Relaxed surfaces of AsHf7O16 (P1)

Miller indices refer to the conventional cell with roughly a = 14.7 Å, b = 6.8 Å, c = 7.4 Å, alpha = 60.4°, beta = 65.1°, gamma = 62.8°. A slab's termination, or an adsorbate's site, needn't be the most stable one. Unless it was free, the lattice is the bulk crystal's, which may come from another functional.

A (100) slab (4 As, 28 Hf and 64 O atoms), relaxed in r2SCAN with the first 40 atoms held:
96
Lattice="6.8152 0 0 0.5036 12.8808 0 0 0 26.8791" pbc="T T F"
O 3.63 3.962 11.022
O 0.474 10.402 11.022
Hf 3.318 1.776 11.484
Hf 6.977 8.217 11.484
O 6.448 3.76 11.799
Hf 5.122 5.301 11.779
O 7.049 6.223 11.798
O 3.292 10.2 11.799
Hf 1.966 11.742 11.779
O 3.894 12.663 11.798
Hf 1.596 4.711 11.962
Hf 5.256 11.152 11.962
Hf 6.585 1.753 12.157
Hf 3.429 8.193 12.157
O 3.143 6.052 12.307
O 6.802 12.493 12.307
O 1.837 2.697 12.618
O 5.496 9.138 12.618
O 4.649 2.032 13.024
O 1.493 8.473 13.024
O 5.278 5.445 13.804
O 2.122 11.886 13.804
O 1.164 4.763 14.06
O 4.824 11.203 14.06
O 6.816 1.705 14.233
O 3.66 8.145 14.233
As 3.704 5.588 14.797
As 0.548 12.029 14.797
O 2.856 1.32 14.927
Hf 1.538 2.893 14.9
O 6.515 7.76 14.927
Hf 5.197 9.333 14.9
Hf 4.876 2.167 15.048
O 3.552 3.789 14.991
Hf 1.72 8.608 15.048
O 7.211 10.23 14.991
Hf 6.749 5.791 15.36
Hf 3.593 12.231 15.36
O 6.358 3.6 15.8
O 3.203 10.041 15.8
O 1.712 4.191 7.468
O 5.287 10.636 7.464
O 4.478 3.05 7.638
O 1.309 9.452 7.632
O 3.391 0.128 8.044
O 0.267 6.347 8.09
O 3.397 6.325 8.375
O 7.071 12.75 8.384
Hf 4.965 1.367 8.553
O 0.117 2.547 8.588
As 0.376 4.346 8.558
Hf 1.806 7.774 8.567
O 3.765 8.886 8.605
As 4 10.632 8.598
Hf 1.599 0.755 8.789
Hf 3.373 4.177 8.81
Hf 5.243 7.086 8.839
Hf 7.026 10.622 8.787
O 5.535 4.919 9.243
O 2.437 11.319 9.155
O 2.902 2.188 9.419
O 6.589 8.541 9.359
O 1.436 4.62 9.88
O 5.093 10.973 9.875
O 5.191 1.504 10.504
O 2.036 7.951 10.503
O 1.29 0.746 10.787
O 4.937 7.209 10.811
O 4.903 0.283 15.936
O 1.748 6.724 15.935
O 4.767 6.009 16.222
O 1.611 12.448 16.221
O 1.739 3.052 16.902
O 5.399 9.493 16.901
O 4.587 2.438 17.268
O 1.431 8.879 17.267
O 6.884 5.522 17.45
O 3.728 11.962 17.45
Hf 4.719 0.495 17.968
Hf 6.625 3.365 17.981
Hf 1.563 6.936 17.968
Hf 3.469 9.806 17.981
O 2.924 5.402 18.235
O 6.584 11.842 18.235
Hf 4.923 6.229 18.257
Hf 1.767 12.669 18.257
O 6.66 1.336 18.407
O 3.504 7.777 18.407
Hf 2.961 3.349 18.466
Hf 6.621 9.789 18.466
O 2.919 1.152 18.883
O 6.579 7.593 18.883
O 5.058 4.343 18.988
O 1.902 10.782 18.988
O 1.231 3.555 19.362
O 4.891 9.995 19.361

A (100) slab (2 As, 14 Hf and 32 O atoms), relaxed in r2SCAN with the first 21 atoms held:
48
Lattice="6.8152 0 0 -3.1558 6.4404 0 0 0 26.8934" pbc="T T F"
O 0.441 6.328 11.199
As 0.339 4.302 11.537
O 0.138 2.51 11.704
Hf 5.078 1.352 11.767
Hf 1.599 0.652 11.904
O 3.348 6.26 11.938
Hf 3.417 4.212 12.131
O -1.233 4.961 12.379
O 3.033 2.023 12.524
O 1.401 4.497 12.975
O 5.228 1.559 13.74
O 1.301 0.807 14.055
O 3.63 3.962 14.184
Hf 3.318 1.776 14.647
Hf -1.693 5.301 14.942
O -0.367 3.76 14.962
O 0.234 6.223 14.961
Hf 1.596 4.711 15.125
Hf -0.231 1.753 15.319
O 3.143 6.052 15.469
O 1.837 2.697 15.781
O -1.281 6.403 7.483
O 1.526 5.506 7.871
O 0.145 2.46 8.002
Hf 0.149 0.192 8.381
O 3.237 2.197 8.384
Hf 1.768 3.683 8.63
O 3.791 4.609 8.596
Hf 3.279 0.179 8.876
Hf 5.126 3.065 8.925
O 5.304 1.052 9.496
O -0.239 4.431 9.72
O 1.392 0.578 9.891
O 1.95 4.022 10.625
O 4.536 3.115 10.826
O 4.63 1.992 16.141
O -1.52 5.24 16.988
O 1.271 4.794 17.121
O -0.077 1.862 17.411
O 2.825 1.253 17.973
Hf 1.597 2.917 17.978
Hf 4.76 1.975 18.174
As 3.947 5.482 18.282
O 3.621 3.654 18.514
Hf 0.12 5.649 18.64
O 4.773 0.37 19.283
O 0.521 3.791 19.353
O -1.7 5.68 19.534

A (001) slab (4 As, 28 Hf and 64 O atoms), relaxed in r2SCAN with the first 44 atoms held:
96
Lattice="6.8152 0 0 0.2059 13.0266 0 0 0 26.7644" pbc="T T F"
O 4.126 1.39 11.002
O 0.886 8.103 11.024
O 1.793 11.535 11.024
O 5.235 4.961 11.05
Hf 2.153 0.468 11.446
Hf 5.668 7.007 11.518
O 2.045 2.57 11.643
Hf 4.005 3.447 11.726
As 0.96 4.043 11.669
O 2.534 5.041 11.775
O 5.472 9.143 11.84
Hf 0.673 10.031 11.772
As 4.41 10.585 12.006
O 6.013 11.485 12.014
Hf 5.691 0.579 12.127
Hf 2.378 7.039 12.135
O 2.838 9.606 12.437
O 5.806 2.634 12.502
O 3.835 12.34 12.56
O 0.399 6.342 12.733
O 0.824 0.281 12.999
O 4.305 6.793 13.023
O 3.771 3.381 13.742
O 0.604 9.713 13.805
O 4.512 10.412 14.053
O 5.44 0.758 14.21
O 2.217 7.418 14.239
O 0.916 3.959 14.286
Hf 5.791 3.055 14.533
Hf 2.515 9.541 14.619
Hf 0.685 5.96 14.844
O 2.658 0.985 14.909
O 5.564 5.05 14.901
Hf 4.193 12.45 14.858
Hf 0.71 0.06 14.99
Hf 4.233 6.606 15.033
O 6.143 7.538 15.046
O 2.292 11.504 14.959
Hf 2.453 3.02 15.273
Hf 5.994 9.501 15.331
O 2.752 5.279 15.646
O 6.243 11.717 15.582
O 0.459 1.973 15.736
O 3.948 8.602 15.796
O 0.258 4.808 7.496
O 3.76 11.274 7.694
O 2.028 2.39 7.926
O 4.044 5.611 7.929
O 0.673 12.071 7.966
O 5.482 8.925 8.054
Hf 2.021 4.605 8.306
O 5.727 2.574 8.422
O 2.386 9.11 8.505
O 5.178 0.166 8.626
Hf 0.343 1.034 8.603
O 1.877 6.691 8.577
Hf 3.85 7.563 8.64
Hf 5.486 11.121 8.562
Hf 3.813 1.706 8.858
Hf 5.629 4.64 8.898
Hf 0.511 8.22 8.909
Hf 2.239 11.149 8.97
O 2.356 0.293 9.355
O 5.925 6.793 9.425
O 3.669 3.617 9.544
O 0.274 10.143 9.632
O 0.808 4.268 9.881
O 4.194 10.844 10.241
O 0.185 0.906 10.561
O 3.693 7.447 10.587
O 4.505 2.718 16.218
O 1.124 9.248 16.343
O 0.503 5.66 16.826
O 4.006 12.337 16.857
O 1.262 12.854 17.082
O 4.682 6.602 17.194
O 5.403 9.973 17.204
O 2.107 3.27 17.332
Hf 5.899 11.888 17.826
Hf 0.875 1.726 17.908
Hf 2.425 5.339 17.946
Hf 4.364 8.434 17.874
O 5.751 0.953 18.011
As 4.644 2.439 18.011
O 2.355 7.533 18.068
As 1.215 9.011 18.09
O 6.221 3.326 18.191
Hf 6.093 5.389 18.357
O 2.867 9.786 18.428
Hf 2.722 11.992 18.43
O 6.575 8.115 18.57
O 0.712 10.711 18.603
O 4.138 4.857 18.882
O 1.939 0.714 19.232
O 4.548 11.786 19.238
O 1.002 5.292 19.314

A (211) slab (4 As, 28 Hf and 64 O atoms), relaxed in r2SCAN with the first 39 atoms held:
96
Lattice="7.172 0 0 -1.1984 13.5389 0 0 0 25.8628" pbc="T T F"
O 6.037 5.422 10.882
O 2.317 6.443 10.921
O 2.193 12.047 10.875
O 4.998 12.731 10.976
Hf 3.998 5.303 11.346
Hf -0.118 12.054 11.408
Hf 2.874 2.119 11.562
Hf 2.496 8.4 11.637
Hf 5.878 8.903 11.574
Hf 6.704 1.677 11.657
As 0.414 4.906 11.677
As 3.714 11.54 11.718
O 1.35 0.593 11.999
O 4.38 7.527 11.989
O 4.736 1.511 12.141
O 0.529 8.322 12.164
O 2.729 3.988 12.486
O 5.489 10.871 12.513
O 6.765 3.492 12.578
O 2.817 10.24 12.656
O 0.24 5.837 13.242
O 3.421 12.506 13.207
O 4.632 5.296 13.447
O 0.482 11.949 13.395
O 6.683 0.923 13.655
O 2.464 7.691 13.671
O 2.812 1.729 13.847
O 5.769 8.594 13.845
Hf 4.727 0.874 14.235
Hf 0.487 7.695 14.221
Hf 1.334 0.337 14.299
Hf 4.295 7.154 14.29
Hf 3.12 3.922 14.501
Hf 6.428 4.411 14.513
O 0.802 9.734 14.501
Hf 2.279 11.11 14.473
Hf 6.151 10.687 14.559
O 4.963 2.962 14.652
O 1.127 3.77 14.969
O 0.305 1.263 7.591
O 3.25 8.097 7.598
O 4.518 0.669 7.795
O 2.543 3.133 7.898
O 0.339 7.442 7.895
O 5.497 9.924 7.937
O 1.614 10.77 8.143
O 5.898 3.919 8.204
Hf 3.526 9.855 8.51
Hf 4.268 2.563 8.604
Hf 0.655 3.014 8.555
Hf 0.04 9.366 8.612
O 3.876 11.94 8.625
Hf 5.262 13.52 8.663
Hf 6.201 6.041 8.845
Hf 2.29 6.795 8.766
O 0.901 5.167 8.861
Hf 2.057 12.849 8.851
O 4.143 5.945 9.202
O -0.044 12.806 9.433
O 6.062 1.623 9.74
O 2.012 8.659 9.699
O 3.221 1.104 9.852
O 6.093 7.944 9.854
O 3.974 3.507 10.425
O 1.047 2.713 10.532
O -0.152 10.29 10.495
O 4.053 10.005 10.631
O 4.125 10.576 15.241
O 2.047 13.009 15.347
O 6.215 6.435 15.375
O 3.237 5.714 15.543
O -1.007 12.483 15.493
O 1.002 1.302 16.042
O 1.145 7.694 16.234
O 4.064 8.077 16.186
O 5.113 0.882 16.443
O 3.079 3.051 16.663
O 6.46 4.223 16.661
O -0.71 9.852 16.676
O 1.946 10.508 16.694
Hf 0.992 3.157 17.043
Hf 3.961 9.887 17.114
Hf 0.029 0.042 17.309
Hf 3.005 6.614 17.313
As 0.802 9.063 17.303
Hf 6.622 6.201 17.353
Hf 2.351 12.954 17.394
As 4.489 2.343 17.568
O 1.367 5.349 17.773
O 4.08 11.895 17.792
O 0.463 12.7 17.944
O 4.756 6.131 18.073
O 2.495 8.667 18.143
O 0.125 1.821 18.254
O 3.578 1.109 18.436
O -0.109 8.051 18.377

A (010) slab (4 As, 28 Hf and 64 O atoms), relaxed in r2SCAN with the first 41 atoms held:
96
Lattice="7.4074 0 0 -1.3497 13.292 0 0 0 25.6518" pbc="T T F"
O 1.247 4.4 10.708
O 2.159 8.282 10.807
O 4.181 11.14 10.764
O 6.396 1.801 10.94
Hf 2.086 6.239 11.243
Hf 5.13 12.899 11.227
Hf 0.993 2.518 11.299
Hf 3.951 9.15 11.31
Hf 5.561 6.094 11.425
Hf 1.125 12.789 11.437
As 4.584 2.407 11.701
O 4.391 0.489 11.753
As -0.043 9.225 11.866
O 5.278 4.032 12.037
O 0.083 6.635 11.965
O 0.787 10.829 12.155
O 0.852 0.534 12.339
O 2.926 2.789 12.324
O 3.928 7.094 12.363
O 5.725 9.645 12.524
O 0.366 3.305 13.142
O 3.234 9.777 13.128
O 5.016 12.366 13.23
O 2.02 5.601 13.348
O 5.19 2.046 13.399
O 0.611 8.732 13.544
O 1.528 12.683 13.621
O 5.914 5.87 13.75
Hf 4.773 0.1 14.149
Hf 6.026 3.823 14.099
Hf 0.408 6.788 14.117
Hf 1.638 10.556 14.11
Hf 2.033 3.663 14.34
Hf 3.859 6.562 14.373
Hf 4.969 10.31 14.361
Hf -0.555 13.25 14.366
O 3.933 4.43 14.686
O -0.46 11.207 14.677
O 1.788 1.74 14.85
O 4.739 8.347 14.87
O 3.355 11.466 14.963
O 4.294 1.551 7.622
O -0.024 8.018 7.559
O 1.63 0.156 7.767
O 4.667 6.883 7.839
O 1.817 10.546 7.754
O 6.035 3.849 7.857
O 5.569 10.705 8.004
O 2.556 3.997 8.077
Hf 2.518 1.823 8.419
Hf 4.455 5.084 8.505
Hf 5.721 8.592 8.467
Hf 0.127 11.588 8.514
Hf 1.512 8.578 8.728
Hf 5.841 1.933 8.776
Hf 0.555 4.66 8.778
Hf 3.58 11.303 8.759
O 0.511 2.573 9.061
O 3.631 9.282 9.079
O 1.473 6.464 9.177
O 4.507 13.182 9.181
O 0.016 9.625 9.488
O 6.27 5.429 9.691
O 1.874 12.04 9.734
O 4.315 2.69 9.963
O 2.245 1.243 10.335
O 3.791 5.545 10.352
O 5.424 7.975 10.433
O -0.616 12.232 10.351
O 2.133 7.178 15.29
O 6.502 0.563 15.356
O 0.298 4.558 15.421
O 5.623 3.06 15.925
O 4.034 0.764 15.954
O -0.346 7.333 15.968
O 1.388 9.794 16.02
O 2.434 3.606 16.42
O 4.54 6.229 16.408
O 5.459 10.215 16.448
O 0.022 13.04 16.554
Hf 2.355 1.557 16.815
Hf 4.335 4.288 16.825
Hf 5.316 8.163 16.842
Hf -0.033 10.855 16.881
Hf 5.665 1.339 17.061
Hf 1.45 7.871 17.061
As 0.288 4.382 17.217
O 0.406 2.617 17.528
O 3.358 8.277 17.611
O 1.272 5.654 17.764
O 4.074 2.35 17.908
O 6.167 4.668 17.882
O -0.196 9.01 17.904
As 3.246 11.358 17.852
O 1.599 11.648 18.133
O 4.043 12.881 18.105
